Relaxed point defects in SnS4Na4 (P-421c)

Each is one defect in a periodic cell, named by the atoms that it adds and removes. Nearby atoms may have rearranged, and its site needn't be the most stable one. Unless it was free, the lattice is the bulk crystal's, which may come from another functional.

One S vacancy (Na24S23Sn6, charge -2), relaxed in r2SCAN+rVV10:
53
Lattice="0 7.7577 -6.9398 7.7577 0 -6.9398 -7.7577 -7.7577 -6.9398" pbc="T T T"
Sn 0.202 0.177 -20.516
Na -2.337 -0.7 -17.509
Na 0.64 -2.256 -17.01
S -2.023 -3.184 -16.068
S 1.965 3.13 -16.146
S -1.724 0.72 -15.201
S 1.833 -0.636 -14.997
Na -4.321 1.408 -14.429
Na 3.044 1.668 -14.067
Na -2.894 -1.644 -13.973
Na -1.712 -4.82 -13.804
Na 1.477 -3.047 -13.695
Na -1.495 3.131 -13.691
Sn -0.041 0.077 -13.377
S 0.869 2.409 -12.549
S 7.053 5.807 -12.541
S -0.81 -2.945 -12.298
S -3.285 2.025 -11.858
S 4.646 2.002 -11.78
S 3.155 5.766 -11.787
S -3.263 -5.843 -11.658
S -4.622 -1.99 -11.675
S 3.149 -1.923 -11.721
Na -2.129 -1.015 -10.733
Na 2.284 0.836 -10.71
Na 5.386 -0.664 -10.575
Sn 3.841 -3.857 -10.488
Sn 3.872 3.883 -10.466
Na -0.793 -5.132 -10.361
Sn -3.949 -3.907 -10.379
Na -5.257 0.59 -10.429
Na -0.747 2.377 -10.353
Na 0.78 -2.353 -10.273
Na 7.045 2.333 -10.205
Na 0.719 5.352 -10.232
S -2.036 4.582 -9.152
S -5.869 -4.64 -9.081
S 2.077 3.141 -9.046
S -2.234 -3.163 -8.883
S 1.834 -0.7 -8.35
S -1.86 0.763 -8.422
S 5.997 0.634 -8.23
S 1.895 6.976 -8.248
Na -3.293 -1.359 -7.152
Na 3.206 1.442 -7.186
Na 4.776 -1.533 -7.106
Sn -0.032 0.063 -7.025
Na 1.492 -3.029 -6.82
Na -1.485 3.22 -6.746
Na 1.556 4.659 -6.736
S 0.755 1.89 -5.684
S -0.782 -1.732 -5.638
Na 2.248 0.615 -3.673

One S vacancy (Na24S23Sn6, charge +1, atomic moments summing to 0.6 μB), loosely relaxed in r2SCAN+rVV10:
53
Lattice="0 7.7577 -6.9398 7.7577 0 -6.9398 -7.7577 -7.7577 -6.9398" pbc="T T T"
Na -2.349 -0.707 -17.586
Na 0.728 -2.351 -17.087
S -1.976 -3.129 -16.061
S 1.879 3.107 -16.148
S 1.88 -0.687 -15.173
S -1.878 0.706 -15.168
Na -3.147 -1.587 -14.069
Na 3.127 1.608 -14.073
Sn -0.01 -0.014 -13.843
Na -1.596 -4.538 -13.734
Na 1.67 -2.993 -13.726
Na 1.448 4.568 -13.713
Na -1.587 3.212 -13.594
S -0.713 -1.966 -12.579
S 0.686 1.87 -12.522
S 7.053 5.817 -12.518
S -3.288 2.022 -11.776
S 4.629 2.001 -11.751
S 3.128 5.72 -11.762
S -3.026 -5.688 -11.674
S -4.581 -1.983 -11.651
S 3.129 -1.933 -11.691
Na -2.279 -0.688 -10.614
Na 5.388 -0.593 -10.628
Na 2.356 0.736 -10.595
Na -5.32 0.629 -10.541
Sn 3.831 -3.839 -10.413
Sn 3.899 3.87 -10.421
Sn -3.848 -3.845 -10.326
Na 0.821 5.354 -10.29
Na 0.685 -2.284 -10.207
Na -0.706 2.393 -10.156
Na 7.076 2.35 -10.203
Na -0.752 -5.333 -9.99
S 2.039 3.139 -9.065
S -1.998 4.703 -9.097
S -5.745 -4.626 -9.026
S -2.006 -3.079 -8.991
S 1.837 -0.743 -8.267
S -1.878 0.804 -8.25
S 5.88 0.81 -8.17
S 2.053 7.06 -8.198
Sn -0.33 6.778 -7.747
Na -4.416 -6.26 -7.283
Na 4.363 -1.553 -7.185
Na -3.164 -1.415 -7.087
Na 3.186 1.498 -7.13
Sn -0.01 0.022 -6.925
Na -1.485 3.221 -6.677
Na 1.678 4.49 -6.607
S -0.756 -1.837 -5.584
S 0.796 1.861 -5.596
Na 2.4 0.682 -3.688

One Sn vacancy (Na24S24Sn5, charge -4), relaxed in r2SCAN+rVV10:
53
Lattice="0 7.7577 -6.9398 7.7577 0 -6.9398 -7.7577 -7.7577 -6.9398" pbc="T T T"
Na -2.406 -0.864 -17.462
Na 0.633 -2.363 -17.08
S 2.204 3.112 -15.912
S -2.052 -3.231 -15.841
S -1.677 0.78 -15.269
S 1.96 -0.722 -15.177
Na -3.104 -1.447 -14.067
Na 3.27 1.525 -14.055
Na 5.134 6.338 -14.015
Sn 0.118 0.12 -13.861
Na -1.401 -5.309 -13.818
Na 1.408 -3.088 -13.67
Na -1.543 3.121 -13.708
Na 1.617 4.59 -13.717
S -0.731 -1.635 -12.514
S 0.873 1.957 -12.533
S 0.8 -5.25 -12.295
S 6.983 5.556 -12.312
S 3.168 5.726 -11.859
S -3.239 -5.692 -11.763
S -3.1 1.934 -11.767
S 4.606 2.155 -11.848
S 3.203 -2.036 -11.72
S -4.593 -1.886 -11.657
Na -5.586 0.78 -10.694
Na -2.352 -0.651 -10.559
Na 0.744 -2.752 -10.489
Sn -3.937 -3.83 -10.43
Sn -3.799 3.817 -10.436
Sn 3.888 3.94 -10.377
Na -0.856 -5.4 -10.307
Na 2.762 0.742 -10.334
Na -0.578 2.278 -10.178
Na 6.869 2.314 -10.214
Na 0.858 5.557 -10.18
S -1.883 4.526 -9.163
S -5.797 -4.553 -9.102
S -2.037 -3.137 -9.103
S 1.934 3.204 -9.119
S 5.191 0.753 -8.576
S 1.544 -0.877 -8.471
S 2.451 6.996 -8.483
S -1.993 0.743 -8.204
Na -3.238 -1.588 -7.161
Na 3.017 1.512 -7.188
Na -5.191 -6.326 -7.04
Sn -0.128 -0.152 -6.973
Na 1.405 5.269 -6.81
Na -1.377 3.263 -6.637
S -0.789 -2.055 -5.655
S 0.673 1.586 -5.562
Na -2.284 -0.821 -3.694
Na 2.429 0.711 -3.668

One Sn vacancy (Na24S24Sn5, charge -3, atomic moments summing to 0.6 μB), relaxed in r2SCAN+rVV10:
53
Lattice="0 7.7577 -6.9398 7.7577 0 -6.9398 -7.7577 -7.7577 -6.9398" pbc="T T T"
Na -2.38 -0.765 -17.514
Na 0.663 -2.337 -17.132
S -2.003 -3.171 -15.938
S 2.238 3.139 -15.885
S -1.719 0.787 -15.257
S 1.931 -0.721 -15.197
Na -3.109 -1.45 -14.075
Na 3.259 1.498 -14.036
Sn 0.093 0.105 -13.865
Na -1.388 -5.207 -13.789
Na 1.426 -3.094 -13.665
Na -1.511 3.14 -13.709
Na 1.608 4.586 -13.668
S -0.741 -1.666 -12.523
S 0.873 1.94 -12.534
S 6.96 5.625 -12.421
S 0.825 -5.275 -12.29
S -3.083 1.951 -11.771
S 4.633 2.156 -11.813
S 3.17 5.758 -11.778
S -3.238 -5.733 -11.749
S 3.208 -2.013 -11.722
S -4.619 -1.934 -11.689
Na -5.539 0.826 -10.664
Na -2.373 -0.669 -10.576
Sn -3.939 -3.856 -10.43
Na 0.765 -2.703 -10.446
Na 2.7 0.706 -10.385
Sn -3.794 3.834 -10.445
Sn 3.883 3.927 -10.361
Na -0.848 -5.393 -10.302
Na -0.602 2.281 -10.198
Na 6.941 2.308 -10.188
Na 0.774 5.502 -10.157
S -1.875 4.561 -9.17
S -5.816 -4.573 -9.114
S -2.05 -3.136 -9.109
S 1.958 3.174 -9.099
S 5.254 0.789 -8.556
S 1.628 -0.868 -8.401
S 2.303 6.948 -8.408
S -1.969 0.739 -8.214
Na -3.24 -1.586 -7.174
Na 3.028 1.482 -7.167
Na 4.939 -1.451 -7.134
Na -5.11 -6.309 -7.017
Sn -0.101 -0.125 -6.966
Na 1.467 4.989 -6.814
Na -1.416 3.219 -6.714
S -0.776 -2.022 -5.65
S 0.682 1.652 -5.572
Na -2.283 -0.793 -3.708
Na 2.384 0.71 -3.625

One interstitial S atom (Na24S25Sn6, charge -2), relaxed in r2SCAN+rVV10:
55
Lattice="0 7.7577 -6.9398 7.7577 0 -6.9398 -7.7577 -7.7577 -6.9398" pbc="T T T"
Na -2.327 -0.657 -17.626
Na 0.699 -2.388 -17.181
S 2.058 3.21 -16.261
S -2.006 -3.067 -16.003
S 1.838 -0.736 -15.242
S -1.835 0.716 -15.242
Na 3.205 1.585 -14.262
Na -3.155 -1.448 -13.988
Sn 0.012 0.011 -13.872
Na -4.585 1.459 -13.941
Sn 7.712 7.704 -13.902
Na 1.482 4.596 -13.79
Na 1.495 -3.021 -13.652
Na -1.515 -4.577 -13.631
Na -1.525 3.014 -13.626
S 0.808 1.921 -12.623
S 6.937 5.8 -12.646
S 0.677 -6.014 -12.527
S -0.749 -1.857 -12.55
S 4.66 2.176 -11.813
S 3.124 5.81 -11.777
S -3.125 -5.808 -11.697
S -4.643 -2.143 -11.72
S -3.016 1.458 -11.392
S 3.062 -1.486 -11.32
Na -5.41 0.677 -10.595
Na 2.414 0.904 -10.564
Na -2.386 -0.885 -10.462
Sn 3.912 3.981 -10.44
Sn -3.897 -3.966 -10.325
Na -0.611 -5.381 -10.164
Na 0.744 -2.249 -10.175
Na -0.729 2.21 -10.198
Na 7.026 2.41 -10.229
Na 0.66 5.322 -10.175
S -2.009 4.523 -9.329
S -5.866 -4.705 -9.155
S -1.942 -3.194 -9.153
S 2.092 3.19 -9.064
S 5.87 0.761 -8.282
S 1.847 6.968 -8.256
S 1.844 -0.646 -8.197
S -1.845 0.703 -8.147
Na 4.497 -1.627 -7.408
Na 3.191 1.531 -7.096
Na -3.188 -1.451 -6.924
Na -1.502 3.201 -6.889
Sn 0.022 0.041 -6.82
Na 1.522 4.56 -6.718
S -3.9 -3.879 -6.387
S 0.768 1.97 -5.584
S -0.669 -1.84 -5.531
Sn -3.865 -3.891 -3.966
Na -2.299 -0.693 -3.652
Na 2.322 0.668 -3.674

One interstitial Sn atom (Na24S24Sn7, charge +4), relaxed in r2SCAN+rVV10:
55
Lattice="0 7.7577 -6.9398 7.7577 0 -6.9398 -7.7577 -7.7577 -6.9398" pbc="T T T"
Na -2.293 -0.783 -17.49
Na 0.623 -2.403 -17.252
Na 2.398 0.727 -17.108
S -1.807 -3.247 -16.196
S 1.935 3.157 -15.964
S 1.253 -0.676 -15.229
S -2.526 0.496 -14.779
Na -3.281 -2.38 -14.196
Na -1.345 -4.758 -13.923
Na 1.226 -3.036 -13.894
Na 2.816 1.452 -13.904
Na 1.691 4.792 -13.697
Sn -0.398 -0.194 -13.603
Na -1.105 3.322 -13.433
Sn -4.504 0.325 -13.221
S 1.094 -6.227 -12.628
S 6.946 5.752 -12.625
S -0.988 -2.217 -12.46
S 0.52 1.556 -12.286
S 3.086 -2.296 -11.998
S -2.915 -5.595 -11.839
S 4.551 1.937 -11.793
S -4.679 -1.718 -11.712
S -3.155 1.886 -11.711
S 3.222 5.812 -11.697
Sn -3.711 -3.834 -10.451
Na -2.154 -0.689 -10.466
Na 2.424 0.79 -10.5
Sn 3.972 3.869 -10.489
Sn 3.787 -3.9 -10.366
Na -0.546 -5.246 -10.266
Na 0.779 -2.264 -10.259
Na 0.812 5.385 -10.313
Na -0.475 2.391 -9.885
S -5.648 -4.522 -9.248
S -2.049 4.587 -9.189
S 2.174 3.255 -9.011
S -2.019 -3.162 -8.914
S 5.96 0.669 -8.358
S 1.932 -0.721 -8.324
S -1.857 0.777 -8.234
S 2.012 6.985 -8.18
Na 4.546 -1.546 -7.204
Na 3.228 1.482 -7.162
Na -3.919 -4.404 -7.131
Na -3.024 -1.331 -7.044
Sn 0.066 0.021 -6.983
Sn -0.084 7.538 -7.021
Na -1.648 3.125 -6.754
Na 1.408 4.386 -6.631
S -0.654 -1.851 -5.642
S 0.837 1.85 -5.645
Na -2.392 -0.791 -3.786
Na 2.513 0.754 -3.725
Na -0.722 2.216 -3.457

One interstitial Sn atom (Na24S24Sn7, charge +2), relaxed in r2SCAN+rVV10:
55
Lattice="0 7.7577 -6.9398 7.7577 0 -6.9398 -7.7577 -7.7577 -6.9398" pbc="T T T"
Na -2.343 -0.75 -17.534
Na 0.63 -2.326 -17.076
S -1.918 -3.206 -16.074
S 2.026 3.155 -15.964
S -1.654 0.643 -15.224
S 1.972 -0.859 -15.099
Na -2.9 -1.717 -14.106
Na 3.185 1.507 -13.998
Sn 7.312 7.485 -13.924
Na -1.487 -4.637 -13.759
Sn 0.119 -0.106 -13.778
Na 1.601 -3.223 -13.611
Na 1.596 4.649 -13.641
Sn -4.961 0.491 -13.547
Na -1.132 3.302 -13.326
S 0.687 -6.315 -12.507
S -0.7 -2.003 -12.513
S 6.838 5.659 -12.523
S 0.818 1.735 -12.409
S -3.086 -5.637 -11.764
S -4.704 -1.832 -11.81
S -3.227 2.124 -11.814
S 3.122 -1.962 -11.674
S 4.65 1.978 -11.72
S 3.125 5.762 -11.649
Na -2.274 -0.666 -10.64
Sn -3.906 -3.78 -10.509
Na 2.487 0.678 -10.498
Sn 3.881 -3.801 -10.354
Sn 3.917 3.848 -10.409
Na -5.341 0.739 -10.276
Na 0.679 5.197 -10.347
Na 0.73 -2.313 -10.157
Na 7.04 2.26 -10.215
Na -0.663 -5.327 -10.14
Na -0.572 2.288 -10.036
S -5.669 -4.679 -9.086
S -2.093 -3.101 -9.061
S -1.949 4.619 -9.097
S 2.074 3.127 -9.047
S 1.407 6.903 -8.397
S -1.905 0.737 -8.265
S 1.844 -0.752 -8.233
S 5.61 0.749 -8.235
Na -3.362 -5.11 -7.752
Na 4.368 -1.653 -7.189
Na -3.169 -1.459 -7.065
Na 3.121 1.506 -7.089
Sn -0.02 0.014 -6.944
Na -1.579 3.118 -6.742
Na 1.418 4.489 -6.74
S -0.75 -1.862 -5.627
S 0.732 1.865 -5.608
Na -2.32 -0.718 -3.685
Na 2.358 0.673 -3.73

One interstitial Sn atom (Na24S24Sn7, charge +3, atomic moments summing to 0.7 μB), relaxed in r2SCAN+rVV10:
55
Lattice="0 7.7577 -6.9398 7.7577 0 -6.9398 -7.7577 -7.7577 -6.9398" pbc="T T T"
Na -2.325 -0.791 -17.507
Na 0.663 -2.431 -17.192
Na 2.333 0.707 -17.224
S -1.837 -3.26 -16.15
S 1.941 3.131 -15.984
S 1.554 -0.77 -15.161
S -2.235 0.645 -14.954
Na -3.158 -2.19 -14.142
Na 2.992 1.496 -13.983
Na -1.414 -4.755 -13.812
Na 1.195 -3.125 -13.79
Sn -0.221 -0.113 -13.696
Na 1.653 4.703 -13.68
Na -1.127 3.285 -13.557
Sn -4.516 0.453 -13.386
S 0.963 -6.165 -12.612
S 6.962 5.759 -12.583
S -0.92 -2.056 -12.466
S 0.665 1.696 -12.409
S 3.072 -2.222 -11.93
S -2.996 -5.648 -11.78
S 4.611 1.911 -11.767
S -4.666 -1.842 -11.743
S -3.108 2.002 -11.721
S 3.199 5.743 -11.694
Na -2.277 -0.702 -10.502
Na 2.408 0.719 -10.545
Sn 3.961 3.82 -10.457
Sn 3.806 -3.871 -10.353
Sn -3.827 -3.844 -10.442
Na 0.766 5.31 -10.329
Na 0.71 -2.328 -10.211
Na -0.711 -5.378 -10.102
Na -0.565 2.371 -10.038
S -5.662 -4.652 -9.111
S -2.04 4.607 -9.134
S 2.129 3.165 -9.045
S -2.094 -3.124 -8.938
S 1.927 -0.764 -8.304
S 5.894 0.68 -8.316
S -1.83 0.786 -8.266
S 1.88 6.926 -8.277
Na 4.537 -1.568 -7.162
Na 3.225 1.472 -7.157
Na -3.893 -4.251 -7.071
Na -3.088 -1.268 -7.053
Sn 0.064 0.007 -6.985
Sn -0.112 7.563 -7.002
Na -1.579 3.118 -6.733
Na 1.447 4.429 -6.683
S -0.697 -1.863 -5.659
S 0.826 1.842 -5.641
Na -2.376 -0.776 -3.744
Na 2.475 0.699 -3.72
Na -0.673 2.217 -3.374

One interstitial Sn atom (Na24S24Sn7, charge +1, atomic moments summing to 0.7 μB), relaxed in r2SCAN+rVV10:
55
Lattice="0 7.7577 -6.9398 7.7577 0 -6.9398 -7.7577 -7.7577 -6.9398" pbc="T T T"
Na -2.367 -0.746 -17.51
Na 0.69 -2.313 -17.1
S -1.932 -3.201 -16.034
S 2.052 3.146 -15.964
S -1.586 0.643 -15.192
S 2.015 -0.854 -15.096
Na -2.855 -1.64 -14.085
Na 3.226 1.496 -14.003
Sn 0.174 -0.108 -13.755
Na -1.562 -4.654 -13.686
Na 1.585 -3.278 -13.628
Sn -4.976 0.543 -13.581
Na 1.593 4.622 -13.641
Na -1.132 3.259 -13.461
S 0.644 -6.184 -12.554
S -0.67 -1.992 -12.489
S 6.841 5.705 -12.507
S 0.854 1.757 -12.4
S -4.735 -1.489 -12.005
S -3.168 2.15 -11.81
S -3.043 -5.903 -11.666
S 3.121 -1.96 -11.67
S 4.677 1.981 -11.703
S 3.108 5.717 -11.636
Sn -3.933 -3.839 -10.628
Na -2.343 -0.742 -10.612
Na 2.5 0.671 -10.477
Sn 3.9 -3.803 -10.363
Sn 3.919 3.831 -10.373
Na -5.379 0.755 -10.336
Na 0.671 5.169 -10.33
Na -0.686 -5.363 -10.156
Na 0.7 -2.349 -10.117
Na -0.635 2.279 -10.078
Na 7.093 2.284 -10.15
S -5.764 -4.648 -9.13
S -2.075 -3.183 -9.065
S -1.951 4.627 -9.07
S 2.075 3.106 -9.011
S 1.323 6.936 -8.432
S -1.894 0.715 -8.253
S 1.852 -0.77 -8.216
S 5.571 0.757 -8.249
Na -3.428 -5.157 -7.86
Na 4.386 -1.639 -7.148
Na -3.15 -1.529 -7.092
Sn 7.297 -0.197 -6.957
Na 3.136 1.483 -7.027
Sn -0.013 0 -6.927
Na -1.54 3.135 -6.724
Na 1.45 4.59 -6.743
S -0.743 -1.886 -5.622
S 0.734 1.861 -5.603
Na -2.297 -0.716 -3.678
Na 2.337 0.676 -3.678

S in place of one Na atom (Na23S25Sn6, charge +1), relaxed in r2SCAN+rVV10:
54
Lattice="0 7.7577 -6.9398 7.7577 0 -6.9398 -7.7577 -7.7577 -6.9398" pbc="T T T"
Na -2.366 -0.716 -17.619
Na 0.514 -2.298 -17.304
S -2 -3.1 -16.042
S 2.039 3.029 -16.025
S -1.855 0.711 -15.229
S 1.805 -1.02 -15.082
Na -3.284 -1.545 -14.119
Na 3.236 1.516 -14.031
Na -1.275 -4.49 -13.683
Sn -0.189 -0.108 -13.725
Na -1.467 3.142 -13.675
Na 1.531 4.581 -13.706
S 6.944 5.825 -12.666
S 0.78 1.736 -12.576
S 0.736 -6.012 -12.497
S -0.944 -1.916 -12.443
S -3.098 2.038 -11.756
S 3.131 5.725 -11.764
S -3.164 -5.707 -11.709
S -4.72 -1.947 -11.693
S 4.617 2.014 -11.714
S 3.115 -1.913 -11.617
Na -5.315 0.719 -10.682
Na 2.395 0.696 -10.559
Sn -3.768 -3.77 -10.483
Na -2.37 -0.621 -10.523
Sn 3.876 -3.861 -10.423
Sn 3.881 3.889 -10.407
Na 0.725 -2.385 -10.255
Na -0.675 -5.4 -10.193
Na -0.687 2.336 -10.165
Na 6.944 2.334 -10.22
Na 0.698 5.376 -10.179
S -1.988 -3.11 -9.058
S 2.007 3.149 -9.088
S -2.012 4.605 -9.09
S -5.8 -4.334 -9.034
S 1.857 7.097 -8.313
S 1.83 -0.745 -8.242
S -1.9 0.741 -8.174
S 5.853 0.785 -8.236
S -5.613 -2.969 -7.445
Na 4.53 -1.528 -7.209
Na 3.199 1.552 -7.176
Na -4.639 -6.204 -7.081
Na -3.078 -1.61 -6.99
Sn 7.717 -0.022 -6.958
Sn -0.001 0.001 -6.883
Na 1.488 4.584 -6.768
Na -1.543 3.185 -6.722
S -0.71 -1.895 -5.576
S 0.754 1.893 -5.565
Na 2.361 0.5 -3.845
Na -2.329 -0.709 -3.633

S in place of one Na atom (Na23S25Sn6, charge +3), loosely relaxed in r2SCAN+rVV10:
54
Lattice="0 7.7577 -6.9398 7.7577 0 -6.9398 -7.7577 -7.7577 -6.9398" pbc="T T T"
Na -2.358 -0.753 -17.597
Na 0.555 -2.488 -17.293
S 1.932 2.888 -16.082
S -1.96 -3.127 -16.043
S -1.847 0.713 -15.221
S 1.758 -1.14 -14.951
Na -3.245 -1.591 -14.132
S 1.646 -2.994 -13.962
Na -4.527 1.381 -14.027
Na 3.263 1.635 -14.001
Sn -0.215 0.025 -13.665
Na 1.486 4.642 -13.727
Na -1.448 -4.533 -13.649
Na -1.54 3.215 -13.633
S 6.995 5.911 -12.656
S 0.768 -5.865 -12.582
S 0.802 1.868 -12.592
S 3.016 -2.595 -12.389
S -0.806 -1.884 -12.417
S -3.031 1.72 -11.775
S 3.155 5.7 -11.794
S 4.61 1.975 -11.68
S -3.202 -5.701 -11.559
S -4.674 -2.006 -11.631
Na -5.451 0.522 -10.825
Na -2.278 -0.635 -10.476
Na 2.306 0.891 -10.484
Sn -3.954 3.454 -10.478
Sn -3.658 -3.717 -10.356
Sn 3.893 3.892 -10.394
Na -0.679 -5.449 -10.227
Na 0.73 -2.418 -10.174
Na 6.946 2.298 -10.202
Na -0.64 2.436 -10.182
Na 0.766 5.434 -10.246
S -2.316 4.71 -9.355
S 2 3.224 -9.057
S -1.809 -3.063 -9.034
S -5.515 -4.316 -8.607
S 1.844 -0.714 -8.295
S 1.862 7.107 -8.324
S 5.826 0.814 -8.202
S -1.858 0.906 -8.217
Na 4.525 -1.47 -7.209
Na -2.931 -1.409 -7.202
Na 3.19 1.605 -7.132
Sn 7.743 0.052 -6.988
Sn 0.025 0.109 -6.917
Na -1.545 3.283 -6.683
Na 1.506 4.637 -6.748
S -0.742 -1.758 -5.586
S 0.781 1.967 -5.565
Na 2.344 0.494 -3.859
Na -2.267 -0.543 -3.648

S in place of one Na atom (Na23S25Sn6, charge -1), loosely relaxed in r2SCAN+rVV10:
54
Lattice="0 7.7577 -6.9398 7.7577 0 -6.9398 -7.7577 -7.7577 -6.9398" pbc="T T T"
Na -2.252 -0.648 -17.672
Na 0.701 -2.33 -17.038
S -2.027 -3.099 -15.986
S 2.124 3.163 -16.024
S -1.688 0.827 -15.346
S 2.02 -0.695 -15.228
Na -3.095 -1.357 -14.064
Na 3.328 1.574 -14.107
Sn 0.205 0.213 -14.022
Na -1.566 -4.861 -13.852
Na -1.509 3.178 -13.736
Na 1.557 4.588 -13.701
S -0.035 -3.228 -12.553
S 0.865 2.059 -12.629
S 7.001 5.637 -12.604
S 0.645 -6.253 -12.473
S -0.722 -1.278 -12.309
S -3.18 -5.806 -11.782
S -4.622 -2.029 -11.78
S -3.138 2.041 -11.794
S 3.155 5.772 -11.758
S 4.692 2.062 -11.728
S 3.223 -1.847 -11.609
Na 2.403 0.71 -10.661
Na -5.398 0.757 -10.591
Sn -3.944 -3.933 -10.469
Na -0.743 -5.143 -10.421
Na -2.584 -0.725 -10.418
Sn 3.907 3.919 -10.414
Na -0.698 2.256 -10.279
Na 0.824 -2.358 -10.184
Na 7.086 2.383 -10.212
Na 0.723 5.334 -10.249
S -5.844 -4.65 -9.213
S -2.15 -3.132 -9.071
S 2.046 3.092 -9.119
S -1.89 4.552 -9.146
S 1.876 -0.752 -8.275
S 5.931 0.578 -8.322
S 1.929 6.928 -8.29
S -1.874 0.728 -8.243
Na 4.588 -1.657 -7.226
Na 3.163 1.436 -7.164
Na -4.862 -5.935 -7.061
Na -3.35 -1.647 -7.095
Sn -0.006 -0.062 -6.958
Sn 0.009 7.508 -6.973
Na -1.439 3.12 -6.782
Na 1.609 4.478 -6.737
S -0.737 -1.949 -5.675
S 0.753 1.776 -5.623
Na -2.245 -0.702 -3.745
Na 2.367 0.663 -3.664
Sn -3.823 -3.811 -3.524

Na in place of one S atom (Na25S23Sn6, charge +3), relaxed in r2SCAN+rVV10:
54
Lattice="0 7.7577 -6.9398 7.7577 0 -6.9398 -7.7577 -7.7577 -6.9398" pbc="T T T"
Na -2.401 -0.714 -17.552
Na 0.757 -2.305 -17.227
S -1.928 -3.124 -16.142
S 2.071 3.228 -16.071
S 1.712 -0.563 -15.295
S -2.023 0.53 -15
Na 1.845 -2.857 -14.127
Na -3.213 -1.769 -14.112
Na 2.968 1.561 -13.93
Na -1.705 -4.559 -13.837
Sn -0.088 -0.168 -13.774
Na 1.421 4.629 -13.672
Na -1.562 3.175 -13.554
S -0.54 -2.28 -12.62
S 6.9 5.74 -12.589
S 0.564 1.697 -12.418
Na 1.508 -4.536 -11.865
S -3.501 2.301 -11.913
S 4.581 2.022 -11.779
S -2.93 -5.774 -11.687
S -4.518 -2.009 -11.682
S 3.052 -1.859 -11.718
S 3.093 5.753 -11.736
Na -2.087 -0.929 -10.716
Na 2.385 0.773 -10.528
Sn -3.791 -3.916 -10.392
Sn 3.968 -3.616 -10.38
Sn 3.904 3.894 -10.437
Na 0.771 5.295 -10.366
Na 7.063 2.397 -10.287
Na -4.616 0.645 -10.149
Na 0.647 -2.217 -10.045
Na -0.568 2.363 -10.02
Na -0.807 -5.528 -9.696
S -5.734 -4.684 -9.148
S -1.856 4.742 -9.057
S -1.994 -3.171 -8.978
S 2.1 3.176 -9.018
S -1.947 0.731 -8.367
S 5.768 0.797 -8.311
S 1.758 6.96 -8.323
S 1.841 -0.703 -8.235
Sn -0.424 7.025 -7.537
Na -4.481 -6.374 -7.418
Na 4.282 -1.598 -7.166
Na -3.122 -1.443 -7.117
Na 3.123 1.493 -7.069
Sn -0.067 0.017 -6.976
Na -1.593 3.119 -6.747
Na 1.57 4.463 -6.609
S 0.701 1.87 -5.655
S -0.798 -1.844 -5.631
Na -2.37 -0.501 -3.848
Na 2.329 0.657 -3.801

Na in place of one S atom (Na25S23Sn6, charge -1), relaxed in r2SCAN+rVV10:
54
Lattice="0 7.7577 -6.9398 7.7577 0 -6.9398 -7.7577 -7.7577 -6.9398" pbc="T T T"
Sn 0.14 0.172 -20.585
Na -2.406 -0.679 -17.605
Na 0.618 -2.055 -17.096
S -2.096 -3.078 -16.02
S 2.23 3.105 -16.042
S -1.818 0.738 -15.237
S 1.769 -0.572 -15.027
Na -3.366 -1.399 -14.299
Na 3.019 1.614 -13.923
Na -1.821 -4.712 -13.779
Na 1.585 -2.92 -13.803
Na -1.534 3.187 -13.678
Na 1.499 4.634 -13.704
Sn -0.17 0.002 -13.473
S 0.737 2.202 -12.559
S 7.008 5.818 -12.584
S -0.295 -3.543 -12.074
S -3.445 2.179 -11.992
Na 1.505 -5.468 -11.784
S -4.537 -1.946 -11.779
S 3.113 5.757 -11.811
S -3.396 -5.825 -11.674
S 4.624 2.049 -11.745
S 3.211 -1.797 -11.65
Na -1.819 -1.524 -11.057
Na 2.318 0.808 -10.654
Sn -4.131 -3.899 -10.428
Sn 3.839 3.923 -10.437
Na -0.676 2.345 -10.266
Na 0.704 5.367 -10.264
Na 6.969 2.446 -10.206
Na -1.094 -5.195 -10.122
Na 0.995 -2.428 -10.129
Na -4.328 0.366 -10.003
S -6.069 -4.549 -9.166
S -1.864 4.631 -9.177
S 2.016 3.157 -9.07
S -2.465 -3.182 -8.867
S -1.902 0.677 -8.495
S 1.851 -0.706 -8.294
S 1.847 7.036 -8.34
S 5.942 0.713 -8.225
Na -4.354 -6.163 -7.722
Na 4.724 -1.501 -7.161
Na 3.123 1.484 -7.184
Na -3.29 -1.353 -7.094
Sn -0.074 0.02 -7.052
Na -1.56 3.242 -6.756
Na 1.479 4.692 -6.789
S -0.803 -1.808 -5.693
S 0.63 1.883 -5.728
Na 2.118 0.615 -3.776
Na -2.268 -0.567 -3.663
Sn -3.771 -3.732 -3.525

Sn in place of one S atom (Na24S23Sn7, charge -2), loosely relaxed in r2SCAN+rVV10:
54
Lattice="0 7.7577 -6.9398 7.7577 0 -6.9398 -7.7577 -7.7577 -6.9398" pbc="T T T"
Na -2.254 -0.641 -17.711
Na 0.682 -2.231 -17.244
S -2.018 -3.085 -16.037
S 2.297 3.206 -15.851
S 1.848 -0.707 -15.123
S -1.974 0.734 -15.139
Na -3.262 -1.5 -14.134
Na 3.21 1.505 -13.995
Na 1.492 -3.078 -13.764
Sn -0.048 0.07 -13.834
Sn -0.014 -7.642 -13.749
Na -1.635 -4.628 -13.733
Na -1.547 3.217 -13.651
Na 1.521 4.61 -13.663
S 6.969 5.715 -12.67
S -0.743 -1.824 -12.56
S 0.797 1.956 -12.564
Sn 0.862 -5.611 -12.257
S -3.262 -5.753 -11.774
S 3.138 5.75 -11.773
S 3.198 -2.029 -11.716
S -4.626 -1.912 -11.75
S -2.936 1.956 -11.689
S 4.674 2.025 -11.736
Na -2.292 -0.742 -10.616
Na 2.421 0.669 -10.632
Sn -3.965 -3.854 -10.482
Na -5.192 0.658 -10.421
Sn -3.738 3.842 -10.437
Sn 3.91 3.9 -10.436
Na 0.735 -2.649 -10.343
Na -0.597 2.308 -10.157
Na 0.709 5.379 -10.234
Na 7.07 2.327 -10.089
Na -0.951 -5.419 -10.03
S -1.842 4.608 -9.165
S -5.816 -4.57 -9.135
S -2.116 -3.125 -9.074
S 2.063 3.107 -9.103
S 1.726 -0.809 -8.378
S 5.728 0.647 -8.3
S -1.946 0.743 -8.251
S 1.792 6.976 -8.341
Na -4.596 -6.264 -7.188
Na 4.635 -1.637 -7.224
Na 3.168 1.392 -7.209
Na -3.231 -1.531 -7.147
Sn -0.057 -0.034 -6.981
Na 1.515 4.657 -6.796
Na -1.488 3.187 -6.743
S -0.771 -1.907 -5.657
S 0.726 1.785 -5.638
Na -2.301 -0.72 -3.682
Na 2.334 0.686 -3.647
